Relaxed structures from a DFT study of the etch step (*Si)Ge(OH)3 + HF(g) + H2O(g) → *SiH + GeF(OH)3(g) + H2O(g) (HF breaking the last Ge-Si back bond, with H2O as the proton's relay) on Si(111), with one H on each top Si atom

They can include metastable forms and reference structures, such as a clean host or a free molecule. Learned potentials proposed many of the starting structures, and made any amorphous part.

A slab (1 Ge, 20 H, 3 O and 54 Si atoms), relaxed in r2SCAN+rVV10 with the first 27 atoms held:
78
Lattice="11.531 0 0 -5.7655 9.9861 0 0 0 25" pbc="T T F"
H 1.922 1.11 6
H 5.765 1.11 6
H 9.609 1.11 6
H 0 4.438 6
H 3.844 4.438 6
H 7.687 4.438 6
H -1.922 7.767 6
H 1.922 7.767 6
H 5.766 7.767 6
Si 1.922 1.11 7.496
Si 5.765 1.11 7.496
Si 9.609 1.11 7.496
Si 0 4.438 7.496
Si 3.844 4.438 7.496
Si 7.687 4.438 7.496
Si -1.922 7.767 7.496
Si 1.922 7.767 7.496
Si 5.766 7.767 7.496
Si 0 0 8.28
Si 3.844 0 8.28
Si 7.687 0 8.28
Si -1.922 3.329 8.28
Si 1.922 3.329 8.28
Si 5.766 3.329 8.28
Si -3.844 6.657 8.28
Si 0 6.657 8.28
Si 3.844 6.657 8.28
Si 7.689 0.001 10.631
Si 11.529 0 10.631
Si 1.921 3.328 10.631
Si 5.768 3.328 10.632
Si 9.608 3.327 10.63
Si -3.843 6.657 10.627
Si -0.001 6.658 10.625
Si 3.845 6.658 10.632
Si -1.922 9.983 10.627
Si 0 2.218 11.419
Si 3.845 2.215 11.41
Si 7.688 2.218 11.426
Si -1.921 5.548 11.41
Si 1.92 5.55 11.412
Si 5.77 5.548 11.418
Si -3.844 8.876 11.415
Si 0.001 8.876 11.41
Si 3.844 8.875 11.423
Si -0.005 2.222 13.772
Si 3.852 2.204 13.761
Si 7.688 2.22 13.781
Si -1.924 5.547 13.757
Si 1.908 5.554 13.763
Si 5.784 5.552 13.772
Si -3.844 8.867 13.766
Si 0 8.877 13.758
Si 3.846 8.874 13.777
Si 1.921 1.105 14.516
Si 5.772 1.101 14.543
Si 9.609 1.106 14.539
Si -0.007 4.44 14.535
Si 3.844 4.438 14.472
Si 7.699 4.437 14.547
Si -1.917 7.764 14.525
Si 1.919 7.771 14.534
Si 5.766 7.767 14.547
H 1.928 1.089 16.017
H 5.756 1.082 16.035
H 9.616 1.108 16.034
H -0.014 4.45 16.029
H 7.725 4.457 16.038
H -1.915 7.762 16.02
H 1.897 7.776 16.027
H 5.778 7.765 16.04
Ge 3.814 4.42 16.846
H 2.245 2.747 17.258
O 5.329 3.653 17.367
O 2.405 3.633 17.599
O 3.763 6.014 17.622
H 2.898 6.158 18.019
H 5.491 3.802 18.305

A slab (1 Ge, 20 H, 3 O and 54 Si atoms), relaxed in r2SCAN+rVV10 with the first 27 atoms held:
78
Lattice="11.531 0 0 -5.7655 9.9861 0 0 0 25" pbc="T T F"
H 1.922 1.11 6
H 5.765 1.11 6
H 9.609 1.11 6
H 0 4.438 6
H 3.844 4.438 6
H 7.687 4.438 6
H -1.922 7.767 6
H 1.922 7.767 6
H 5.766 7.767 6
Si 1.922 1.11 7.496
Si 5.765 1.11 7.496
Si 9.609 1.11 7.496
Si 0 4.438 7.496
Si 3.844 4.438 7.496
Si 7.687 4.438 7.496
Si -1.922 7.767 7.496
Si 1.922 7.767 7.496
Si 5.766 7.767 7.496
Si 0 0 8.28
Si 3.844 0 8.28
Si 7.687 0 8.28
Si -1.922 3.329 8.28
Si 1.922 3.329 8.28
Si 5.766 3.329 8.28
Si -3.844 6.657 8.28
Si 0 6.657 8.28
Si 3.844 6.657 8.28
Si 0.001 -0.001 10.629
Si 3.844 -0.001 10.628
Si 7.687 0 10.628
Si -1.922 3.328 10.629
Si 1.925 3.326 10.631
Si 5.765 3.328 10.632
Si -3.843 6.657 10.629
Si -0.003 6.658 10.627
Si 3.845 6.658 10.63
Si 0.001 2.218 11.414
Si 3.846 2.215 11.424
Si 7.688 2.219 11.417
Si -1.922 5.546 11.417
Si 1.92 5.549 11.409
Si 5.768 5.548 11.42
Si -3.842 8.876 11.415
Si 0.001 8.876 11.413
Si 3.844 8.877 11.414
Si 0.003 2.211 13.765
Si 3.848 2.201 13.781
Si 7.687 2.217 13.767
Si -1.929 5.55 13.77
Si 1.916 5.559 13.759
Si 5.778 5.554 13.774
Si -3.842 8.876 13.766
Si 0 8.877 13.761
Si 3.846 8.878 13.765
Si 1.92 1.104 14.543
Si 5.776 1.102 14.545
Si 9.609 1.11 14.53
Si -0.002 4.434 14.513
Si 3.843 4.437 14.487
Si 7.689 4.431 14.545
Si -1.919 7.769 14.532
Si 1.923 7.775 14.531
Si 5.767 7.774 14.534
H 1.905 1.1 16.035
H 5.793 1.083 16.036
H 9.613 1.108 16.025
H -0.006 4.427 16.015
H 7.689 4.43 16.039
H -1.916 7.769 16.027
H 1.922 7.772 16.025
H 5.768 7.787 16.028
Ge 3.818 4.472 16.871
H 1.575 4.992 17.244
O 3.965 2.785 17.404
O 2.415 5.259 17.634
O 5.148 5.353 17.644
H 4.818 6.17 18.032
H 4.13 2.733 18.352

A slab (1 Ge, 20 H, 3 O and 54 Si atoms), relaxed in r2SCAN+rVV10 with the first 27 atoms held:
78
Lattice="11.531 0 0 -5.7655 9.9861 0 0 0 25" pbc="T T F"
H 1.922 1.11 6
H 5.765 1.11 6
H 9.609 1.11 6
H 0 4.438 6
H 3.844 4.438 6
H 7.687 4.438 6
H -1.922 7.767 6
H 1.922 7.767 6
H 5.766 7.767 6
Si 1.922 1.11 7.496
Si 5.765 1.11 7.496
Si 9.609 1.11 7.496
Si 0 4.438 7.496
Si 3.844 4.438 7.496
Si 7.687 4.438 7.496
Si -1.922 7.767 7.496
Si 1.922 7.767 7.496
Si 5.766 7.767 7.496
Si 0 0 8.28
Si 3.844 0 8.28
Si 7.687 0 8.28
Si -1.922 3.329 8.28
Si 1.922 3.329 8.28
Si 5.766 3.329 8.28
Si -3.844 6.657 8.28
Si 0 6.657 8.28
Si 3.844 6.657 8.28
Si -0.001 0.001 10.631
Si -1.919 3.326 10.63
Si 1.92 3.329 10.632
Si 5.766 3.325 10.631
Si -3.84 6.659 10.625
Si 0 6.659 10.627
Si 3.842 6.658 10.631
Si -1.923 9.985 10.627
Si 1.923 9.984 10.63
Si 0.002 2.218 11.426
Si 3.843 2.216 11.417
Si 7.689 2.216 11.416
Si -1.92 5.547 11.411
Si 1.919 5.549 11.418
Si 5.77 5.549 11.406
Si -3.844 8.876 11.412
Si -0.001 8.877 11.414
Si 3.845 8.875 11.423
Si 0.005 2.217 13.781
Si 3.842 2.203 13.77
Si 7.691 2.208 13.768
Si -1.909 5.551 13.76
Si 1.91 5.558 13.772
Si 5.778 5.556 13.755
Si -3.841 8.878 13.76
Si 0.001 8.875 13.764
Si 3.841 8.872 13.777
Si 1.921 1.102 14.55
Si 5.768 1.105 14.537
Si 9.614 1.104 14.539
Si 0 4.434 14.546
Si 3.848 4.439 14.477
Si 7.699 4.434 14.506
Si -1.922 7.768 14.527
Si 1.917 7.773 14.548
Si 5.771 7.77 14.532
H 1.929 1.077 16.041
H 5.768 1.109 16.032
H 9.605 1.097 16.034
H 7.711 4.444 16.007
H -0.02 4.454 16.038
H -1.924 7.762 16.022
H 1.896 7.78 16.038
H 5.79 7.761 16.027
Ge 3.852 4.489 16.852
H 6.094 3.905 17.084
O 2.494 3.507 17.421
O 3.567 6.11 17.536
O 5.321 3.894 17.659
H 4.349 6.402 18.016
H 2.156 3.842 18.258

A slab (1 Ge, 20 H, 3 O and 54 Si atoms), relaxed in r2SCAN+rVV10 with the first 27 atoms held:
78
Lattice="11.531 0 0 -5.7655 9.9861 0 0 0 27.5" pbc="T T F"
H 1.922 1.11 6
H 5.765 1.11 6
H 9.609 1.11 6
H 0 4.438 6
H 3.844 4.438 6
H 7.687 4.438 6
H -1.922 7.767 6
H 1.922 7.767 6
H 5.766 7.767 6
Si 1.922 1.11 7.496
Si 5.765 1.11 7.496
Si 9.609 1.11 7.496
Si 0 4.438 7.496
Si 3.844 4.438 7.496
Si 7.687 4.438 7.496
Si -1.922 7.767 7.496
Si 1.922 7.767 7.496
Si 5.766 7.767 7.496
Si 0 0 8.28
Si 3.844 0 8.28
Si 7.687 0 8.28
Si -1.922 3.329 8.28
Si 1.922 3.329 8.28
Si 5.766 3.329 8.28
Si -3.844 6.657 8.28
Si 0 6.657 8.28
Si 3.844 6.657 8.28
Si 7.689 0.001 10.631
Si 11.529 0 10.631
Si 1.921 3.329 10.631
Si 5.768 3.329 10.632
Si 9.608 3.328 10.63
Si -3.843 6.658 10.627
Si -0.001 6.659 10.625
Si 3.846 6.658 10.632
Si -1.922 9.983 10.626
Si 0 2.219 11.419
Si 3.845 2.215 11.41
Si 7.688 2.218 11.426
Si -1.921 5.548 11.41
Si 5.77 5.549 11.419
Si 1.92 5.55 11.411
Si -3.844 8.876 11.415
Si 0.001 8.876 11.41
Si 3.844 8.876 11.423
Si -0.005 2.222 13.772
Si 3.852 2.204 13.761
Si 7.688 2.221 13.781
Si -1.924 5.548 13.756
Si 1.908 5.555 13.762
Si 5.784 5.553 13.773
Si -3.845 8.868 13.767
Si -0.001 8.878 13.758
Si 3.846 8.875 13.777
Si 1.92 1.106 14.516
Si 5.772 1.102 14.543
Si 9.609 1.107 14.539
Si -0.007 4.441 14.534
Si 3.843 4.438 14.472
Si 7.699 4.438 14.548
Si -1.917 7.764 14.525
Si 1.918 7.772 14.534
Si 5.766 7.767 14.548
H 1.927 1.093 16.017
H 5.756 1.081 16.035
H 9.617 1.109 16.034
H -0.013 4.45 16.028
H 7.727 4.459 16.038
H -1.915 7.763 16.02
H 1.896 7.776 16.028
H 5.779 7.767 16.04
Ge 3.822 4.425 16.846
H 2.233 2.771 17.265
O 5.335 3.648 17.356
O 2.413 3.651 17.613
O 3.791 6.021 17.618
H 2.929 6.175 18.021
H 5.508 3.799 18.292

A slab (1 F, 1 Ge, 23 H, 4 O and 54 Si atoms), relaxed in r2SCAN+rVV10 with the first 27 atoms held:
83
Lattice="11.531 0 0 -5.7655 9.9861 0 0 0 27.5" pbc="T T F"
H 1.922 1.11 6
H 5.765 1.11 6
H 9.609 1.11 6
H 0 4.438 6
H 3.844 4.438 6
H 7.687 4.438 6
H -1.922 7.767 6
H 1.922 7.767 6
H 5.766 7.767 6
Si 1.922 1.11 7.496
Si 5.765 1.11 7.496
Si 9.609 1.11 7.496
Si 0 4.438 7.496
Si 3.844 4.438 7.496
Si 7.687 4.438 7.496
Si -1.922 7.767 7.496
Si 1.922 7.767 7.496
Si 5.766 7.767 7.496
Si 0 0 8.28
Si 3.844 0 8.28
Si 7.687 0 8.28
Si -1.922 3.329 8.28
Si 1.922 3.329 8.28
Si 5.766 3.329 8.28
Si -3.844 6.657 8.28
Si 0 6.657 8.28
Si 3.844 6.657 8.28
Si -1.921 3.33 10.627
Si 1.922 3.329 10.632
Si 5.764 3.325 10.631
Si -3.841 6.658 10.628
Si 0.004 6.66 10.627
Si 3.843 6.659 10.632
Si -1.924 9.982 10.627
Si 1.924 9.984 10.63
Si 5.764 9.985 10.63
Si -0.001 2.22 11.413
Si 3.842 2.212 11.418
Si 7.69 2.219 11.412
Si -1.917 5.549 11.41
Si 1.923 5.548 11.423
Si 5.769 5.546 11.412
Si -3.845 8.875 11.417
Si -0.001 8.878 11.413
Si 3.845 8.876 11.425
Si -0.001 2.219 13.76
Si 3.84 2.191 13.773
Si 7.691 2.211 13.762
Si -1.903 5.561 13.758
Si 1.913 5.56 13.78
Si 5.776 5.556 13.765
Si -3.846 8.873 13.767
Si 0.001 8.876 13.761
Si 3.841 8.874 13.78
Si 1.905 1.101 14.538
Si 5.775 1.103 14.535
Si 9.614 1.11 14.534
Si 0.002 4.431 14.54
Si 3.846 4.425 14.48
Si 7.708 4.438 14.497
Si -1.92 7.775 14.536
Si 5.766 7.769 14.545
Si 1.917 7.777 14.551
H 1.865 1.091 16.025
H 5.802 1.099 16.026
H 9.611 1.121 16.029
H -0.005 4.433 16.034
H 7.749 4.455 15.999
H -1.917 7.765 16.029
H 1.888 7.797 16.04
H 5.779 7.755 16.038
Ge 3.866 4.394 16.86
H 6.223 4.248 17.035
O 3.509 6.029 17.433
O 5.475 3.9 17.538
H 2.977 2.416 17.695
O 2.755 3.364 17.746
F 3.676 0.757 17.752
H 4.525 0.996 18.193
H 3.198 6.015 18.344
H 5.748 2.472 18.358
O 5.762 1.565 18.756
H 5.71 1.689 19.707

A slab (1 F, 1 Ge, 23 H, 4 O and 54 Si atoms), relaxed in r2SCAN+rVV10 with the first 27 atoms held:
83
Lattice="11.531 0 0 -5.7655 9.9861 0 0 0 27.5" pbc="T T F"
H 1.922 1.11 6
H 5.765 1.11 6
H 9.609 1.11 6
H 0 4.438 6
H 3.844 4.438 6
H 7.687 4.438 6
H -1.922 7.767 6
H 1.922 7.767 6
H 5.766 7.767 6
Si 1.922 1.11 7.496
Si 5.765 1.11 7.496
Si 9.609 1.11 7.496
Si 0 4.438 7.496
Si 3.844 4.438 7.496
Si 7.687 4.438 7.496
Si -1.922 7.767 7.496
Si 1.922 7.767 7.496
Si 5.766 7.767 7.496
Si 0 0 8.28
Si 3.844 0 8.28
Si 7.687 0 8.28
Si -1.922 3.329 8.28
Si 1.922 3.329 8.28
Si 5.766 3.329 8.28
Si -3.844 6.657 8.28
Si 0 6.657 8.28
Si 3.844 6.657 8.28
Si 7.689 -0.001 10.629
Si 11.53 -0.001 10.63
Si -1.921 3.329 10.627
Si 1.921 3.329 10.632
Si 5.764 3.326 10.632
Si -3.842 6.657 10.627
Si 0.002 6.659 10.626
Si 3.845 6.657 10.633
Si -1.925 9.983 10.627
Si -0.001 2.218 11.417
Si 3.842 2.214 11.419
Si 7.69 2.219 11.413
Si -1.917 5.549 11.41
Si 1.922 5.549 11.42
Si 5.77 5.546 11.418
Si -3.845 8.873 11.415
Si -0.001 8.877 11.409
Si 3.845 8.875 11.423
Si 0.001 2.219 13.766
Si 3.837 2.196 13.774
Si 7.693 2.22 13.763
Si -1.91 5.554 13.756
Si 1.911 5.556 13.775
Si 5.784 5.551 13.772
Si -3.845 8.872 13.764
Si -0.002 8.874 13.756
Si 3.842 8.872 13.776
Si 1.907 1.097 14.541
Si 5.775 1.105 14.522
Si 9.612 1.108 14.529
Si -0.001 4.434 14.54
Si 3.848 4.431 14.481
Si 7.71 4.437 14.527
Si -1.92 7.769 14.53
Si 1.915 7.776 14.541
Si 5.767 7.767 14.541
H 1.877 1.075 16.029
H 5.788 1.098 16.015
H 9.605 1.115 16.026
H -0.007 4.44 16.033
H 7.747 4.444 16.02
H -1.916 7.765 16.024
H 1.886 7.798 16.032
H 5.777 7.76 16.036
Ge 3.814 4.416 16.86
O 5.442 3.965 17.536
O 3.503 6.045 17.487
H 2.91 2.455 17.72
O 2.638 3.39 17.661
F 3.673 0.852 17.855
H 5.885 4.756 17.861
H 4.552 1.074 18.242
H 6.588 1.173 18.336
H 5.808 2.52 18.339
H 2.963 5.991 18.285
O 5.834 1.615 18.736

A slab (1 F, 1 Ge, 23 H, 4 O and 54 Si atoms), relaxed in r2SCAN+rVV10 with the first 27 atoms held:
83
Lattice="11.531 0 0 -5.7655 9.9861 0 0 0 27.5" pbc="T T F"
H 1.922 1.11 6
H 5.765 1.11 6
H 9.609 1.11 6
H 0 4.438 6
H 3.844 4.438 6
H 7.687 4.438 6
H -1.922 7.767 6
H 1.922 7.767 6
H 5.766 7.767 6
Si 1.922 1.11 7.496
Si 5.765 1.11 7.496
Si 9.609 1.11 7.496
Si 0 4.438 7.496
Si 3.844 4.438 7.496
Si 7.687 4.438 7.496
Si -1.922 7.767 7.496
Si 1.922 7.767 7.496
Si 5.766 7.767 7.496
Si 0 0 8.28
Si 3.844 0 8.28
Si 7.687 0 8.28
Si -1.922 3.329 8.28
Si 1.922 3.329 8.28
Si 5.766 3.329 8.28
Si -3.844 6.657 8.28
Si 0 6.657 8.28
Si 3.844 6.657 8.28
Si -0.001 0.003 10.631
Si 7.691 0 10.63
Si -1.919 3.328 10.631
Si 1.921 3.327 10.632
Si 5.768 3.329 10.632
Si -3.844 6.66 10.626
Si -0.002 6.655 10.625
Si 3.842 6.658 10.632
Si -1.921 9.984 10.626
Si 0.002 2.219 11.43
Si 3.845 2.215 11.413
Si 7.691 2.219 11.418
Si -1.925 5.549 11.411
Si 1.918 5.548 11.417
Si 5.768 5.55 11.415
Si -3.843 8.878 11.412
Si 0.003 8.873 11.405
Si 3.846 8.876 11.423
Si 0.001 2.224 13.788
Si 3.846 2.204 13.766
Si 7.696 2.219 13.771
Si -1.921 5.548 13.759
Si 1.904 5.55 13.77
Si 5.783 5.562 13.768
Si -3.843 8.882 13.76
Si 0.005 8.868 13.751
Si 3.848 8.875 13.777
Si 1.923 1.107 14.545
Si 5.778 1.098 14.515
Si 9.612 1.105 14.543
Si 3.85 4.441 14.471
Si 7.693 4.438 14.536
Si -1.921 7.769 14.517
Si 1.925 7.767 14.535
Si 5.774 7.776 14.546
Si -0.013 4.442 14.553
H 1.944 1.082 16.04
H 5.792 1.061 16.008
H 9.601 1.101 16.037
H 7.7 4.447 16.031
H -0.049 4.473 16.041
H -1.915 7.778 16.015
H 1.903 7.771 16.03
H 5.793 7.779 16.037
Ge 3.757 4.41 16.839
O 2.175 3.878 17.378
O 5.018 3.318 17.542
O 4.13 5.983 17.577
H 4.276 0.244 17.689
H 4.697 1.701 18.044
H 2.169 3.18 18.065
H 5.601 3.83 18.114
H 3.429 6.249 18.183
O 4.312 0.873 18.415
H 2.983 1.361 18.877
F 2.157 1.829 19.126

A slab (1 F, 1 Ge, 23 H, 4 O and 54 Si atoms), relaxed in r2SCAN+rVV10 with the first 27 atoms held:
83
Lattice="11.531 0 0 -5.7655 9.9861 0 0 0 27.5" pbc="T T F"
H 1.922 1.11 6
H 5.765 1.11 6
H 9.609 1.11 6
H 0 4.438 6
H 3.844 4.438 6
H 7.687 4.438 6
H -1.922 7.767 6
H 1.922 7.767 6
H 5.766 7.767 6
Si 1.922 1.11 7.496
Si 5.765 1.11 7.496
Si 9.609 1.11 7.496
Si 0 4.438 7.496
Si 3.844 4.438 7.496
Si 7.687 4.438 7.496
Si -1.922 7.767 7.496
Si 1.922 7.767 7.496
Si 5.766 7.767 7.496
Si 0 0 8.28
Si 3.844 0 8.28
Si 7.687 0 8.28
Si -1.922 3.329 8.28
Si 1.922 3.329 8.28
Si 5.766 3.329 8.28
Si -3.844 6.657 8.28
Si 0 6.657 8.28
Si 3.844 6.657 8.28
Si -0.001 0.003 10.63
Si 7.69 -0.001 10.63
Si -1.918 3.328 10.629
Si 1.92 3.328 10.632
Si 5.768 3.332 10.632
Si -0.002 6.656 10.627
Si 3.844 6.658 10.633
Si 7.682 6.656 10.626
Si -1.92 9.982 10.626
Si 0.001 2.219 11.43
Si 3.846 2.215 11.407
Si 7.691 2.219 11.415
Si -1.927 5.549 11.407
Si 1.92 5.549 11.415
Si 5.765 5.549 11.431
Si -3.844 8.875 11.404
Si 0.004 8.874 11.413
Si 3.846 8.876 11.421
Si -3.844 8.873 13.749
Si -0.001 2.225 13.787
Si 3.842 2.203 13.757
Si 7.702 2.222 13.766
Si -1.929 5.549 13.753
Si 1.904 5.553 13.767
Si 5.773 5.557 13.793
Si 0.006 8.861 13.765
Si 3.849 8.878 13.773
Si 1.922 1.098 14.525
Si 5.779 1.102 14.502
Si 9.615 1.107 14.548
Si -0.016 4.448 14.537
Si 3.834 4.43 14.489
Si 7.693 4.435 14.543
Si -1.926 7.766 14.521
Si 1.932 7.766 14.544
Si 5.772 7.78 14.548
H 1.953 1.071 16.017
H 5.796 1.085 16.005
H 9.606 1.106 16.042
H 7.712 4.425 16.038
H -0.057 4.492 16.023
H -1.928 7.764 16.017
H 1.926 7.761 16.037
H 5.798 7.818 16.039
Ge 3.741 4.398 16.876
H 4.842 2.323 17.13
O 4.923 5.568 17.478
O 4.123 2.775 17.588
F 0.498 2.684 17.689
H 1.564 4.131 17.654
O 2.246 4.827 17.684
H 1.118 2.098 18.185
H 3.004 1.805 18.443
H 4.746 5.782 18.401
H 2.251 0.45 18.608
O 2.215 1.378 18.855

A molecule (1 F, 1 Ge, 3 H and 3 O atoms), relaxed in r2SCAN+rVV10:
8
pbc="F F F"
Ge -0.02 -0.035 0.06
O -0.584 1.61 0.083
H -1.543 1.67 0.134
O 1.719 -0.069 0.066
H 2.093 0.333 0.856
O -0.636 -0.862 -1.341
H -0.434 -1.803 -1.332
F -0.596 -0.843 1.474

A molecule (1 F, 1 Ge, 3 H and 3 O atoms), relaxed in r2SCAN+rVV10:
8
pbc="F F F"
Ge -0.025 -0.075 0.026
O 1.301 0.458 1.018
H 1.005 0.918 1.809
O 0.574 -0.673 -1.494
H 1.133 -1.449 -1.388
O -1.141 1.238 -0.222
H -1.988 0.942 -0.571
F -0.859 -1.36 0.823
